Relaxed structures: Fm-3m Pt(100) on Pm-3m NbO(100)

9 cells of Pt(100) on 4 of NbO(100), with [01-1] along [010]; the film is strained by +0.8% and +0.8% in the plane and −1.3% along its normal. The learned potential PET-MAD placed the film on the substrate, for up to three pairs of terminations. DFT then relaxed up to 6 Å on each side of the interface, with the rest of the substrate held and the rest of the film rigid, and the same atoms of each slab alone.

The interface (Nb36O36Pt54), relaxed in r2SCAN+rVV10:
126
Lattice="8.4168 0 0 0 8.4168 0 0 0 35.84" pbc="T T F"
O 2.096 0.006 6.657
O 6.305 0.006 6.657
O 4.202 2.11 6.659
O 8.41 2.11 6.659
O 2.096 4.214 6.657
O 6.305 4.214 6.657
O 4.202 6.318 6.659
O 8.41 6.318 6.659
Nb 2.103 2.116 6.787
Nb 6.312 2.116 6.787
Nb 2.103 6.325 6.787
Nb 6.312 6.325 6.787
Nb 4.204 2.11 8.68
Nb 8.412 2.11 8.68
Nb 2.101 4.202 8.68
Nb 6.31 4.202 8.68
Nb 4.204 6.319 8.68
Nb 8.412 6.319 8.68
Nb 2.101 8.41 8.68
Nb 6.31 8.41 8.68
O 4.204 0.006 8.849
O 8.413 0.006 8.849
O 4.204 4.214 8.849
O 8.413 4.214 8.849
O 2.093 0.007 10.873
O 6.302 0.007 10.873
Nb 2.101 2.11 10.946
O 4.203 2.107 10.874
Nb 6.309 2.11 10.946
O 8.412 2.107 10.874
O 2.093 4.215 10.873
O 6.302 4.215 10.873
Nb 2.101 6.318 10.946
O 4.203 6.315 10.874
Nb 6.309 6.318 10.946
O 8.412 6.315 10.874
Nb 2.099 0.026 12.95
O 4.208 0.009 12.997
Nb 6.307 0.018 13.013
O 8.406 0.009 12.997
Nb 4.216 2.108 13.013
Nb 8.397 2.108 13.013
Nb 2.099 4.19 12.95
O 4.208 4.207 12.997
Nb 6.307 4.198 13.013
O 8.406 4.207 12.997
Nb 4.224 6.317 12.95
Nb 8.388 6.316 12.951
O 2.098 0 15.001
O 2.098 4.218 15
Nb 2.099 6.317 14.963
O 4.198 6.317 15.001
O 8.416 6.316 15.001
O 6.306 0.001 15.123
Nb 2.099 2.109 15.073
O 4.199 2.109 15.123
O 8.415 2.11 15.123
O 6.307 4.217 15.123
Nb 6.307 6.317 15.073
Nb 6.307 2.109 15.209
O 0.021 4.239 16.865
O 4.176 4.239 16.866
O 0.021 8.394 16.866
O 4.176 8.394 16.866
Nb 2.098 4.287 17.11
Nb 0.067 6.317 17.11
Nb 4.13 6.317 17.11
Nb 2.099 8.348 17.11
Nb 0.059 2.108 17.325
Nb 4.137 2.108 17.325
Nb 6.307 4.276 17.325
Nb 6.307 8.358 17.325
Pt 2.1 6.317 19.035
Pt 2.101 0.78 19.438
Pt 2.101 3.436 19.436
Pt 4.981 6.317 19.437
Pt 7.637 6.317 19.438
Pt 4.954 0.754 19.528
Pt 7.664 0.754 19.528
Pt 4.954 3.463 19.527
Pt 7.664 3.463 19.528
Pt 0.723 4.939 21.348
Pt 3.479 4.939 21.348
Pt 0.723 7.695 21.348
Pt 3.479 7.695 21.348
Pt 0.712 2.109 21.522
Pt 3.49 2.109 21.522
Pt 6.309 4.928 21.522
Pt 6.309 7.706 21.522
Pt 6.309 2.108 21.572
Pt 2.101 6.317 23.336
Pt 2.101 0.671 23.39
Pt 4.891 0.69 23.416
Pt 7.727 0.69 23.415
Pt 2.101 3.545 23.39
Pt 4.891 3.527 23.416
Pt 7.727 3.527 23.415
Pt 4.872 6.317 23.39
Pt 7.746 6.317 23.39
Pt 0.698 2.108 25.301
Pt 3.504 2.108 25.301
Pt 6.309 2.108 25.301
Pt 0.698 4.914 25.301
Pt 3.504 4.914 25.301
Pt 6.309 4.914 25.301
Pt 0.698 7.72 25.301
Pt 3.504 7.72 25.301
Pt 6.309 7.72 25.301
Pt 2.102 0.705 27.236
Pt 4.908 0.705 27.236
Pt 7.713 0.705 27.236
Pt 2.102 3.511 27.236
Pt 4.908 3.511 27.236
Pt 7.713 3.511 27.236
Pt 2.102 6.316 27.236
Pt 4.908 6.316 27.236
Pt 7.713 6.316 27.236
Pt 0.7 2.11 29.123
Pt 3.506 2.11 29.123
Pt 6.312 2.11 29.123
Pt 0.7 4.916 29.123
Pt 3.506 4.916 29.123
Pt 6.312 4.916 29.123
Pt 0.7 7.721 29.123
Pt 3.506 7.721 29.123
Pt 6.312 7.721 29.123

The strained slab of Fm-3m Pt(100) alone (Pt54), relaxed in r2SCAN+rVV10:
54
Lattice="8.4168 0 0 0 8.4168 0 0 0 23.04" pbc="T T F"
Pt 2.109 0.701 6.748
Pt 4.915 0.701 6.748
Pt 7.72 0.701 6.748
Pt 2.109 3.506 6.748
Pt 4.915 3.506 6.748
Pt 7.72 3.506 6.748
Pt 2.109 6.312 6.748
Pt 4.915 6.312 6.748
Pt 7.72 6.312 6.748
Pt 0.706 2.104 8.648
Pt 3.512 2.104 8.648
Pt 6.317 2.104 8.649
Pt 0.706 4.909 8.648
Pt 3.512 4.91 8.648
Pt 6.317 4.91 8.648
Pt 0.706 7.715 8.648
Pt 3.512 7.715 8.648
Pt 6.318 7.715 8.648
Pt 2.108 0.7 10.57
Pt 4.914 0.7 10.571
Pt 7.72 0.7 10.571
Pt 2.108 3.506 10.57
Pt 4.914 3.506 10.571
Pt 7.72 3.506 10.571
Pt 2.108 6.312 10.57
Pt 4.914 6.312 10.57
Pt 7.72 6.312 10.57
Pt 0.705 2.103 12.485
Pt 3.511 2.103 12.485
Pt 6.317 2.103 12.485
Pt 0.705 4.908 12.485
Pt 3.511 4.908 12.485
Pt 6.317 4.908 12.485
Pt 0.705 7.714 12.485
Pt 3.511 7.714 12.485
Pt 6.317 7.714 12.485
Pt 2.11 0.7 14.42
Pt 4.915 0.7 14.42
Pt 7.721 0.7 14.42
Pt 2.11 3.505 14.42
Pt 4.915 3.505 14.42
Pt 7.721 3.505 14.42
Pt 2.11 6.311 14.42
Pt 4.915 6.311 14.42
Pt 7.721 6.311 14.42
Pt 0.708 2.105 16.307
Pt 3.513 2.105 16.307
Pt 6.319 2.105 16.307
Pt 0.708 4.91 16.307
Pt 3.513 4.91 16.307
Pt 6.319 4.91 16.307
Pt 0.708 7.716 16.307
Pt 3.513 7.716 16.307
Pt 6.319 7.716 16.307
